Relaxed structures: Fm-3m SrF2(110) on P21/m ZrS3(001)

3 cells of SrF2(110) on 4 of ZrS3(001), with [1-1-2] along [010]; the film is strained by +2.9% and +2.9% in the plane and −2.5% along its normal. The learned potential PET-MAD placed the film on the substrate, for up to three pairs of terminations. DFT then relaxed up to 6 Å on each side of the interface, with the rest of the substrate held and the rest of the film rigid, and the same atoms of each slab alone.

The interface (54 F, 72 S, 27 Sr and 24 Zr atoms), relaxed in r2SCAN+rVV10:
177
Lattice="7.2734 0 0 0 10.2858 0 0 0 56" pbc="T T F"
S 0.903 1.978 6.683
S 4.54 1.978 6.683
S 0.91 5.057 6.676
S 4.546 5.057 6.676
S 0.903 7.121 6.683
S 4.54 7.121 6.683
S 0.91 10.2 6.676
S 4.546 10.2 6.676
Zr 2.726 0.947 8.251
Zr 6.362 0.947 8.251
Zr 2.726 6.089 8.251
Zr 6.362 6.089 8.251
S 2.728 3.518 9.164
S 6.364 3.518 9.164
S 2.728 8.661 9.164
S 6.364 8.661 9.164
S 0.908 0.942 10.116
S 4.545 0.942 10.116
S 0.908 6.085 10.116
S 4.545 6.085 10.116
Zr 0.909 3.515 11.027
Zr 4.546 3.515 11.027
Zr 0.909 8.658 11.027
Zr 4.546 8.658 11.027
S 2.728 2.474 12.587
S 6.364 2.474 12.587
S 2.728 4.537 12.607
S 6.364 4.537 12.607
S 2.728 7.617 12.587
S 6.364 7.617 12.587
S 2.728 9.68 12.607
S 6.364 9.68 12.607
S 0.909 1.086 15.627
S 4.546 1.086 15.627
S 0.909 3.149 15.646
S 4.546 3.149 15.646
S 0.909 6.229 15.627
S 4.546 6.229 15.627
S 0.909 8.292 15.646
S 4.546 8.292 15.646
Zr 2.728 2.108 17.206
Zr 6.364 2.108 17.206
Zr 2.728 7.251 17.206
Zr 6.364 7.251 17.206
S 2.728 4.681 18.103
S 6.364 4.681 18.103
S 2.728 9.824 18.103
S 6.364 9.824 18.103
S 0.909 2.108 19.076
S 4.546 2.108 19.076
S 0.909 7.251 19.076
S 4.546 7.251 19.076
Zr 0.909 4.681 19.973
Zr 4.546 4.681 19.973
Zr 0.909 9.823 19.973
Zr 4.546 9.823 19.973
S 2.728 3.64 21.533
S 6.364 3.64 21.533
S 2.728 8.783 21.533
S 6.364 8.783 21.533
S 2.728 0.56 21.553
S 6.364 0.56 21.553
S 2.728 5.703 21.553
S 6.364 5.703 21.553
S 0.909 2.251 24.573
S 4.546 2.251 24.573
S 0.909 4.315 24.593
S 4.546 4.315 24.593
S 0.909 7.394 24.573
S 4.546 7.394 24.573
S 0.909 9.458 24.593
S 4.546 9.458 24.593
Zr 2.728 3.274 26.152
Zr 6.364 3.274 26.152
Zr 2.728 8.417 26.152
Zr 6.364 8.417 26.152
S 6.364 0.704 27.044
S 2.728 0.702 27.055
S 2.727 5.845 27.051
S 6.364 5.846 27.056
S 0.908 3.27 28.023
S 4.546 3.279 28.023
S 0.908 8.411 28.023
S 4.546 8.42 28.023
Zr 0.895 0.695 28.922
Zr 4.56 0.711 28.922
Zr 0.919 5.832 28.926
Zr 4.535 5.857 28.925
S 2.723 1.746 30.47
S 6.384 1.729 30.507
S 2.734 4.812 30.514
S 6.346 4.808 30.482
S 2.721 6.883 30.507
S 6.381 6.876 30.488
S 2.733 9.948 30.476
S 6.344 9.954 30.497
F 4.999 1.577 33.421
F 0.171 5.053 33.444
F 5.176 6.586 33.436
F 0.351 10.06 33.428
F 2.786 3.175 33.498
F 2.561 8.461 33.496
Sr 2.674 0.676 33.611
Sr 5.097 4.093 33.567
Sr 0.251 7.544 33.574
Sr 6.31 0.676 35.337
Sr 1.461 4.112 35.346
Sr 3.887 7.524 35.344
F 6.333 3.227 35.418
F 3.868 4.981 35.434
F 1.482 6.656 35.438
F 6.285 8.409 35.421
F 1.423 1.552 35.452
F 3.924 10.085 35.451
Sr 2.673 0.675 37.433
F 5.081 1.55 37.388
F 2.695 3.234 37.392
Sr 5.098 4.103 37.425
F 0.226 4.973 37.391
F 5.121 6.662 37.391
Sr 0.249 7.533 37.426
F 2.653 8.402 37.391
F 0.266 10.086 37.388
Sr 6.31 0.675 39.388
F 1.439 1.548 39.387
F 6.333 3.231 39.388
Sr 1.461 4.103 39.388
F 3.863 4.976 39.387
F 1.484 6.66 39.388
Sr 3.885 7.532 39.388
F 6.288 8.405 39.387
F 3.908 10.088 39.388
Sr 2.673 0.675 41.379
F 5.075 1.548 41.378
F 2.696 3.231 41.379
Sr 5.098 4.103 41.379
F 0.226 4.976 41.378
F 5.121 6.66 41.379
Sr 0.248 7.532 41.379
F 2.651 8.405 41.378
F 0.272 10.088 41.379
Sr 6.31 0.675 43.37
F 1.439 1.548 43.37
F 6.333 3.231 43.37
Sr 1.461 4.103 43.37
F 3.863 4.976 43.37
F 1.484 6.66 43.37
Sr 3.885 7.532 43.37
F 6.288 8.405 43.37
F 3.908 10.088 43.37
Sr 2.674 0.675 45.334
Sr 5.098 4.103 45.334
Sr 0.249 7.532 45.334
F 5.083 1.542 45.374
F 2.695 3.233 45.373
F 0.234 4.971 45.374
F 5.12 6.662 45.373
F 2.659 8.399 45.374
F 0.271 10.09 45.373
F 1.437 1.548 47.327
F 6.336 3.229 47.326
F 3.862 4.976 47.327
F 1.487 6.658 47.326
F 6.287 8.405 47.327
F 3.911 10.086 47.326
Sr 6.309 0.672 47.429
Sr 1.46 4.101 47.429
Sr 3.885 7.53 47.429
Sr 2.674 0.671 49.177
Sr 5.098 4.1 49.177
Sr 0.249 7.528 49.177
F 4.992 1.606 49.308
F 2.785 3.169 49.309
F 0.143 5.034 49.308
F 5.21 6.598 49.309
F 2.568 8.463 49.308
F 0.361 10.027 49.309

The strained slab of Fm-3m SrF2(110) alone (54 F and 27 Sr atoms), relaxed in r2SCAN+rVV10:
81
Lattice="7.2734 0 0 0 10.2858 0 0 0 30.24" pbc="T T F"
F 4.988 1.603 7.191
F 2.781 3.166 7.191
F 0.139 5.032 7.191
F 5.205 6.595 7.191
F 2.564 8.46 7.191
F 0.356 10.023 7.191
Sr 2.67 0.668 7.321
Sr 5.095 4.097 7.321
Sr 0.246 7.526 7.321
Sr 6.306 0.67 9.069
Sr 1.457 4.099 9.069
Sr 3.881 7.527 9.069
F 1.434 1.544 9.172
F 6.333 3.226 9.172
F 3.859 4.973 9.172
F 1.484 6.654 9.172
F 6.283 8.401 9.172
F 3.908 10.083 9.172
F 5.078 1.54 11.126
F 2.689 3.231 11.126
F 0.229 4.969 11.126
F 5.114 6.66 11.126
F 2.654 8.397 11.126
F 0.265 10.088 11.126
Sr 2.669 0.671 11.164
Sr 5.093 4.099 11.164
Sr 0.244 7.528 11.164
Sr 6.305 0.672 13.129
F 1.434 1.545 13.128
F 6.329 3.228 13.129
Sr 1.456 4.101 13.129
F 3.859 4.973 13.128
F 1.48 6.657 13.129
Sr 3.881 7.529 13.129
F 6.283 8.402 13.128
F 3.904 10.085 13.129
Sr 2.669 0.672 15.12
F 5.071 1.545 15.119
F 2.692 3.228 15.12
Sr 5.093 4.101 15.12
F 0.222 4.973 15.119
F 5.116 6.657 15.12
Sr 0.244 7.529 15.12
F 2.647 8.402 15.119
F 0.267 10.085 15.12
Sr 6.305 0.672 17.111
F 1.434 1.545 17.11
F 6.329 3.228 17.111
Sr 1.456 4.101 17.111
F 3.859 4.973 17.11
F 1.48 6.657 17.111
Sr 3.881 7.529 17.111
F 6.283 8.402 17.11
F 3.904 10.085 17.111
Sr 2.669 0.672 19.075
F 5.079 1.539 19.114
F 2.691 3.23 19.114
Sr 5.094 4.101 19.075
F 0.23 4.968 19.114
F 5.115 6.659 19.114
Sr 0.245 7.529 19.075
F 2.654 8.396 19.114
F 0.266 10.087 19.114
F 1.433 1.545 21.068
F 6.332 3.226 21.067
F 3.858 4.973 21.068
F 1.483 6.655 21.067
F 6.282 8.402 21.068
F 3.907 10.083 21.067
Sr 6.305 0.67 21.17
Sr 1.456 4.098 21.17
Sr 3.88 7.527 21.17
Sr 2.669 0.668 22.918
Sr 5.094 4.097 22.918
Sr 0.245 7.526 22.918
F 4.988 1.603 23.049
F 2.781 3.167 23.05
F 0.139 5.032 23.049
F 5.205 6.595 23.05
F 2.564 8.46 23.049
F 0.356 10.024 23.05
